Relaxed surfaces of InBeAl2SiN5 (Cc)

Miller indices refer to the conventional cell with roughly a = 10.4 Å, b = 5.4 Å, c = 7.9 Å, beta = 111.7°. A slab's termination, or an adsorbate's site, needn't be the most stable one. Unless it was free, the lattice is the bulk crystal's, which may come from another functional.

A (010) slab (16 Al, 8 Be, 8 In, 40 N and 8 Si atoms), relaxed in r2SCAN:
80
Lattice="7.988 0 0 3.857 9.7808 0 0 0 23.5285" pbc="T T F"
N 5.215 1.596 7.349
N 7.941 5.373 7.298
Al 4.987 6.078 7.286
In 7.756 9.706 7.268
N 2.738 3.046 7.376
N 3.211 6.451 7.42
N 6.093 7.484 7.375
Al 7.085 3.868 7.515
Si 10.458 7.919 7.57
N 11.385 9.273 7.554
Be 1.613 1.996 7.775
In 9.858 4.858 7.77
N 5.315 4.319 7.897
Be 7.526 6.822 7.98
Si 4.266 2.857 8.066
N 8.866 8.057 8.142
Al 5.069 8.757 8.2
N 2.176 0.549 8.291
Al 6.718 1.012 8.252
N 8.002 2.459 8.362
N 4.086 2.545 9.872
N 6.154 0.566 9.995
Al 2.828 1.091 9.954
In 5.893 4.909 9.958
N 7.224 6.583 9.991
N 4.764 8.096 10.027
Al 9.058 8.745 9.967
Si 8.401 2.978 10.059
N 9.458 4.379 10.075
Be 3.598 6.935 10.452
N 7.354 9.235 10.658
Be 5.608 1.994 10.798
Si 6.311 7.81 10.788
In 7.982 0.061 10.871
N 1.312 1.73 10.91
N 6.893 3.262 10.877
Al 3.125 3.878 10.85
N 4.128 5.472 10.939
Al 8.736 5.912 10.856
N 10.003 7.405 10.998
N 6.009 7.405 12.53
N 5.306 1.73 12.618
N 8.122 5.472 12.589
In 3.988 0.061 12.657
Be 1.614 1.994 12.731
N 2.899 3.262 12.652
Al 7.119 3.878 12.678
Al 4.742 5.912 12.673
Si 10.305 7.81 12.74
N 11.348 9.235 12.87
Be 7.592 6.935 13.077
N 2.16 0.566 13.534
Si 4.407 2.978 13.469
N 5.464 4.379 13.454
N 3.23 6.583 13.538
N 8.758 8.096 13.501
Al 6.822 1.091 13.574
In 9.887 4.909 13.57
Al 5.064 8.745 13.561
N 8.08 2.545 13.657
N 6.17 0.549 15.238
N 4.008 2.459 15.167
Al 2.724 1.012 15.276
Al 9.063 8.757 15.329
N 4.872 8.057 15.387
Si 8.26 2.857 15.462
Be 3.532 6.822 15.549
N 9.309 4.319 15.632
Be 5.607 1.996 15.753
In 5.864 4.858 15.758
Al 3.091 3.868 16.014
Si 6.464 7.919 15.958
N 7.391 9.273 15.975
N 7.205 6.451 16.109
N 1.221 1.596 16.18
N 6.732 3.046 16.152
N 3.947 5.373 16.231
Al 8.981 6.078 16.242
N 10.087 7.484 16.154
In 11.75 9.706 16.26

A (112) slab (16 Al, 8 Be, 8 In, 40 N and 8 Si atoms), relaxed in r2SCAN with the first 40 atoms held:
80
Lattice="5.8947 0 0 2.2128 13.1417 0 0 0 23.6939" pbc="T T F"
N 2.835 8.047 9.86
N 4.635 10.898 9.891
Al 1.091 1.895 10.033
In 2.825 4.567 10.04
N 0.974 5.636 10.028
Si 6.094 9.906 10.039
N 5.33 2.893 10.143
Al 4.486 7.189 10.084
Be 7.677 12.529 10.07
N 3.985 0.36 10.263
N 0.934 0.185 10.745
Al 1.465 7.274 10.85
N 5.767 8.376 10.888
In 3.127 9.829 10.937
N 7.211 10.965 10.88
Si 4.117 1.92 11.01
N 2.528 2.699 11.007
Be 5.733 4.597 11.003
Al 4.795 12.464 10.972
N 4.301 5.645 11.145
N 6.317 4.124 12.549
N 2.222 6.975 12.581
In 0.412 0.644 12.729
N 4.456 1.713 12.718
Si 3.681 5.983 12.729
Al 6.786 11.114 12.723
Al 2.073 3.266 12.773
Be 5.264 8.606 12.76
N 5.129 12.111 12.832
N 3.784 9.578 12.953
N 6.629 9.403 13.435
Al 4.946 3.351 13.54
N 3.354 4.453 13.578
In 6.608 5.906 13.627
N 4.798 7.042 13.57
Be 3.32 0.674 13.692
Al 2.382 8.541 13.662
Si 3.917 11.138 13.7
N 2.327 11.918 13.697
N 1.887 1.722 13.834
N 5.58 11.725 7.208
N 4.939 1.66 7.268
In 4.94 8.64 7.398
N 3.125 9.68 7.419
Al 7.224 10.927 7.517
N 6.428 4.275 7.629
Al 3.378 5.88 7.567
N 1.875 6.849 7.561
Si 0.352 0.777 7.669
Be 1.852 3.385 7.692
N 3.334 4.106 7.984
In 3.422 0.484 8.057
Al 4.053 11.18 8.068
N 2.5 12.3 8.133
N 1.661 1.721 8.177
Al 5.008 3.285 8.167
N 4.935 6.669 8.227
Si 6.551 5.843 8.252
Be 2.164 8.418 8.278
N 6.638 9.428 8.459
N 3.896 0.19 15.342
N 5.699 3.027 15.313
N 4.261 10.895 15.411
Si 1.285 2.057 15.451
Al 4.41 7.113 15.528
In 6.129 9.882 15.542
N 2.797 8.215 15.577
Al 7.739 12.428 15.553
Be 2.863 4.655 15.783
N 1.43 5.641 15.754
Al 4.581 12.605 15.981
Si 1.444 7.296 16.097
Be 2.948 9.999 16.052
N 0.93 0.52 16.162
Al 5.801 4.672 16.166
N 4.227 5.444 16.242
In 4.09 2.054 16.27
N 2.355 3.113 16.294
N 5.862 7.959 16.32
N 7.641 10.888 16.491

A (132) slab (28 Al, 14 Be, 14 In, 70 N and 14 Si atoms), relaxed in r2SCAN with the first 60 atoms held:
140
Lattice="11.3738 0 0 -0.6468 11.8642 0 0 0 23.9821" pbc="T T F"
N 0.09 6.724 10.258
Al 8.066 0.743 10.374
N 8.496 6.883 10.353
Si 1.641 7.562 10.427
N 4.602 8.85 10.372
N 1.182 9.254 10.411
N 5.664 11.789 10.355
In 11.181 0.389 10.469
Al 4.204 2.651 10.511
Be 1.113 3.16 10.528
Be 8.571 5.168 10.466
Al 10.025 7.959 10.485
Al 6.129 9.929 10.499
In 3.059 10.275 10.47
N 8.678 11.193 10.489
N 2.481 1.771 10.615
N 10.836 2.494 10.58
N 6.944 4.458 10.607
N 4.091 4.556 10.636
Si 5.574 5.52 10.554
N 8.305 1.993 11.802
N 5.337 2.151 11.898
N 1.444 4.119 11.916
N 2.505 7.057 11.899
Al 4.26 7.876 11.918
Be 5.412 0.437 12.01
Si 9.856 2.83 11.971
Al 6.866 3.227 12.029
N 9.397 4.523 11.955
Al 2.97 5.198 12.043
In -0.099 5.544 12.014
N 5.519 6.461 12.033
In 7.375 7.522 12.013
Si 2.415 0.789 12.098
N 7.03 9.626 12.124
Al 0.398 9.784 12.055
Be 8.681 10.292 12.072
N 10.05 8.904 12.159
N 3.138 11.591 12.151
N 0.286 11.689 12.18
N 4.5 9.125 13.346
N 10.72 2.326 13.443
N 1.532 9.284 13.442
Al 1.101 3.144 13.462
Si 6.05 9.963 13.515
N 9.012 11.252 13.461
N 5.592 11.656 13.499
Al 11.186 0.466 13.587
In 8.116 0.813 13.558
N 2.36 1.73 13.577
In 4.216 2.791 13.557
Al 8.613 5.053 13.599
Be 5.522 5.561 13.617
Be 1.606 7.57 13.554
Si 9.984 7.922 13.642
Al 3.06 10.36 13.573
N 6.891 4.173 13.703
N 3.871 4.895 13.668
N -0.02 6.859 13.695
N 8.501 6.958 13.724
N 7.169 4.513 7.216
N 4.207 4.4 7.317
N 0.318 6.492 7.252
In 10.258 8.007 7.306
N 8.368 7.015 7.376
N 4.18 8.726 7.403
N 1.204 9.362 7.442
In 5.897 9.877 7.367
N 6.583 0.072 7.532
N 2.555 2.075 7.533
N 11.025 2.17 7.514
Al 5.626 5.408 7.539
Al 2.881 10.002 7.518
Al 10.997 0.343 7.609
Be 3.996 2.836 7.65
Si 8.502 5.375 7.644
Al 1.691 7.625 7.553
N 8.788 11.305 7.608
Be 8.139 0.497 7.75
Si 1.14 2.852 7.787
N 3.279 11.434 8.646
Si 5.5 0.408 8.816
N 8.41 1.741 8.843
In 6.841 3.127 8.789
N 9.564 4.683 8.785
In 2.993 5.107 8.818
Al -0.093 5.527 8.764
N 0.279 11.635 8.769
Al 2.496 0.791 8.867
N 4.989 2.087 8.871
Al 9.922 2.811 8.899
Be 0.361 9.904 8.879
N 1.106 4.089 8.956
Al 7.403 7.472 8.951
Be 4.301 7.888 8.963
N 7.216 9.328 9.024
Si 8.723 10.26 8.98
N 5.676 6.549 9.055
N 2.663 7.184 9.069
N 10.094 9.205 9.058
N 1.331 4.375 14.956
N 9.706 4.552 15.045
N 5.881 6.543 15.028
N 6.92 9.466 14.991
Al 8.67 10.26 15.045
Si 2.884 5.211 15.073
N 2.471 6.904 15.109
N 9.936 8.882 15.11
Al 5.468 0.355 15.207
Be 9.788 2.895 15.182
Si 6.877 3.195 15.212
Al -0.129 5.624 15.152
Al 7.429 7.593 15.231
In 4.337 7.925 15.152
In 0.411 9.937 15.18
N 3.066 11.362 15.237
N 0.725 0.181 15.267
Be 2.41 0.82 15.26
N 8.221 2.107 15.28
N 5.379 2.247 15.265
Si 10.846 0.655 16.305
Al 5.533 5.342 16.322
Be 5.925 10.129 16.325
Be 9.887 7.693 16.423
Si 3.121 10.12 16.447
Al 8.074 0.7 16.498
Al 4.15 2.878 16.494
N 3.84 4.695 16.453
Al 1.406 7.556 16.5
N 8.91 11.501 16.459
N 2.774 1.783 16.613
N 10.63 2.27 16.627
In 1.169 3.033 16.64
N -0.152 6.722 16.638
N 5.911 11.711 16.553
N 6.818 4.138 16.661
N 4.552 9.341 16.698
In 8.632 5.277 16.753
N 8.371 7.298 16.769
N 1.689 9.331 16.775

A (102) slab (28 Al, 14 Be, 14 In, 70 N and 14 Si atoms), relaxed in r2SCAN with the first 60 atoms held:
140
Lattice="5.3337 0 0 0 25.084 0 0 0 24.1491" pbc="T T F"
N 4.456 8.22 10.285
N 0.878 20.762 10.285
Al 0.81 7.458 10.446
Al 4.523 20 10.446
N 0.844 0.377 10.461
In 0.89 2.514 10.5
N 4.227 3.239 10.454
Si 4.372 5.001 10.542
N 0.739 5.524 10.531
Al 4.453 10.076 10.546
N 4.489 12.919 10.461
In 4.444 15.056 10.5
N 1.106 15.781 10.454
Si 0.962 17.543 10.542
N 4.594 18.066 10.531
Al 0.881 22.618 10.546
Be 0.925 12.496 10.556
Be 4.409 25.038 10.556
N 0.874 10.727 10.75
N 4.46 23.269 10.75
N 3.545 0.699 11.842
N 1.789 13.241 11.842
N 3.511 5.398 12.018
N 1.56 8.26 12.012
Al 3.477 12.479 12.003
N 1.822 17.94 12.018
N 3.773 20.802 12.012
Al 1.857 25.021 12.003
Al 3.548 2.555 12.103
Be 1.742 4.975 12.113
In 3.557 7.535 12.057
Si 1.705 10.022 12.099
N 3.406 10.545 12.089
Al 1.786 15.097 12.103
Be 3.592 17.517 12.113
In 1.777 20.077 12.057
Si 3.629 22.564 12.099
N 1.927 23.087 12.089
N 1.793 3.206 12.307
N 3.541 15.748 12.307
N 0.878 5.72 13.399
N 4.456 18.262 13.399
In 4.444 0.014 13.615
N 1.106 0.739 13.569
N 4.594 3.024 13.646
Al 4.523 4.958 13.56
N 0.844 10.419 13.575
In 0.89 12.556 13.615
N 4.227 13.281 13.569
N 0.739 15.566 13.646
Al 0.81 17.5 13.56
N 4.489 22.961 13.575
Si 0.962 2.501 13.657
Al 0.881 7.576 13.66
Be 4.409 9.996 13.67
Si 4.372 15.043 13.657
Al 4.453 20.118 13.66
Be 0.925 22.538 13.67
N 4.46 8.227 13.864
N 0.874 20.769 13.864
N 0.843 10.917 7.141
N 4.491 23.459 7.141
N 4.537 2.645 7.391
In 4.536 4.696 7.374
N 0.976 5.792 7.388
N 0.797 15.187 7.391
In 0.797 17.238 7.374
N 4.358 18.334 7.388
N 4.584 8.185 7.484
Al 4.679 10.002 7.486
N 0.749 20.727 7.484
Al 0.655 22.544 7.486
Al 4.588 0.156 7.571
N 0.977 0.696 7.646
Al 0.746 12.698 7.571
N 4.357 13.238 7.646
Be 0.781 2.286 7.713
Si 0.69 7.392 7.707
Be 4.553 14.828 7.713
Si 4.644 19.934 7.707
N 1.784 3.209 8.701
N 3.55 15.751 8.701
Al 3.456 2.409 8.865
Al 1.797 5.059 8.942
Be 3.586 7.486 8.947
N 1.83 7.943 8.876
In 1.769 10.104 8.857
N 3.75 10.769 8.912
Al 1.878 14.951 8.865
Al 3.537 17.601 8.942
Be 1.748 20.028 8.947
N 3.503 20.485 8.876
In 3.565 22.646 8.857
N 1.584 23.311 8.912
Si 3.601 12.539 8.967
Si 1.733 25.081 8.967
N 3.434 0.495 9.054
N 3.564 5.689 9.12
N 1.9 13.037 9.054
N 1.77 18.231 9.12
N 3.552 10.746 15.016
N 1.782 23.288 15.016
N 3.757 5.766 15.112
Al 1.865 9.97 15.148
N 1.576 18.308 15.112
Al 3.468 22.512 15.148
Al 1.77 0.049 15.229
N 1.767 2.886 15.175
In 1.79 5.037 15.23
Si 3.624 7.52 15.246
Al 3.564 12.591 15.229
N 3.567 15.428 15.175
In 3.544 17.579 15.23
Si 1.71 20.062 15.246
N 1.91 8.057 15.254
N 3.424 20.599 15.254
Be 3.446 2.499 15.448
Be 1.888 15.041 15.448
N 3.482 0.731 15.479
N 1.852 13.273 15.479
Al 0.534 2.415 16.484
Be 0.748 7.301 16.51
Si 0.811 12.427 16.488
Al 4.8 14.957 16.484
Be 4.586 19.843 16.51
Si 4.523 24.969 16.488
Al 4.621 5.037 16.629
Al 0.713 17.579 16.629
N 0.681 0.593 16.689
N 4.322 3.264 16.65
N 4.525 7.897 16.664
In 4.524 9.915 16.717
N 1.084 10.805 16.68
N 4.652 13.135 16.689
N 1.011 15.806 16.65
N 0.808 20.439 16.664
In 0.81 22.456 16.717
N 4.249 23.347 16.68
N 0.881 5.779 16.94
N 4.453 18.321 16.94
